Relaxed structures: Fm-3m Ir(111) on Fm-3m ZrC(100)

5 cells of Ir(111) on 3 of ZrC(100), with [1-21] along [001]; the film is strained by +4.2% and +0.2% in the plane and −0.9% along its normal. The learned potential PET-MAD placed the film on the substrate, for up to three pairs of terminations. DFT then relaxed up to 6 Å on each side of the interface, with the rest of the substrate held and the rest of the film rigid, and the same atoms of each slab alone.

The interface (C15Ir30Zr15), relaxed in r2SCAN+rVV10:
60
Lattice="3.3272 3.3272 0 -6.6543 3.3272 0 0 0 35.84" pbc="T T F"
C -1.665 1.66 6.649
C -4.992 4.987 6.649
C -1.665 4.987 6.649
Zr -3.33 3.326 6.725
Zr -0.003 3.326 6.725
Zr 3.324 3.326 6.725
Zr -1.665 1.665 9.017
Zr 1.662 1.665 9.017
C -3.33 3.325 8.979
C -0.003 3.325 8.979
C 3.324 3.325 8.979
Zr -1.665 4.992 9.017
Zr 0 0 11.338
C -1.664 1.664 11.338
C 1.664 1.664 11.338
Zr -3.327 3.327 11.338
Zr 0 3.327 11.338
C -1.664 4.991 11.338
C -0.003 0.011 13.687
Zr -1.658 1.663 13.697
Zr 1.666 1.669 13.697
C -3.322 3.331 13.653
C 0.013 3.323 13.687
Zr -1.659 4.994 13.678
Zr -3.321 3.33 15.938
Zr -0.024 3.365 15.992
C -1.651 5.002 15.983
Zr -3.288 6.629 15.991
C -1.688 1.72 16.056
C -4.935 4.964 16.055
Ir -4.416 4.539 18.15
Ir -1.629 5.024 18.084
Ir -2.103 2.245 18.158
Ir -0.293 0.392 18.552
Ir 0.404 3.043 18.551
Ir -3.826 2.842 20.371
Ir -1.236 3.536 20.487
Ir -3.144 5.44 20.503
Ir 0.866 1.462 20.606
Ir 1.465 4.213 20.602
Ir -0.717 1.982 22.711
Ir 1.969 2.622 22.71
Ir -5.339 3.27 22.701
Ir -2.701 3.958 22.697
Ir -0.053 4.638 22.702
Ir -0.256 0.429 24.895
Ir -2.253 2.426 24.895
Ir 0.409 3.091 24.895
Ir -4.249 4.422 24.895
Ir -1.587 5.087 24.895
Ir 0.865 1.548 27.077
Ir -3.793 2.879 27.077
Ir -1.131 3.545 27.077
Ir 1.53 4.21 27.077
Ir -3.128 5.541 27.077
Ir -0.673 2.004 29.205
Ir 1.988 2.669 29.205
Ir -5.332 3.335 29.205
Ir -2.67 4 29.205
Ir -0.008 4.665 29.205

The strained slab of Fm-3m Ir(111) alone (Ir30), relaxed in r2SCAN+rVV10:
30
Lattice="3.3272 3.3272 0 -6.6543 3.3272 0 0 0 24" pbc="T T F"
Ir -0.224 0.416 6.618
Ir -2.221 2.412 6.618
Ir 0.441 3.078 6.618
Ir -4.217 4.409 6.618
Ir -1.555 5.074 6.618
Ir -1.763 0.889 8.741
Ir 0.899 1.554 8.741
Ir -3.759 2.885 8.741
Ir -1.097 3.551 8.741
Ir -3.094 5.547 8.741
Ir -0.647 2.007 10.917
Ir 2.014 2.673 10.917
Ir -5.305 3.338 10.917
Ir -2.643 4.004 10.917
Ir 0.018 4.669 10.917
Ir -0.191 0.474 13.109
Ir -2.188 2.47 13.109
Ir 0.474 3.136 13.109
Ir -4.184 4.467 13.109
Ir -1.522 5.132 13.109
Ir -1.732 0.928 15.291
Ir 0.93 1.593 15.291
Ir -3.728 2.924 15.291
Ir -1.067 3.59 15.291
Ir -3.063 5.586 15.291
Ir -0.609 2.048 17.419
Ir 2.053 2.714 17.419
Ir -5.267 3.379 17.419
Ir -2.605 4.045 17.419
Ir 0.057 4.71 17.419
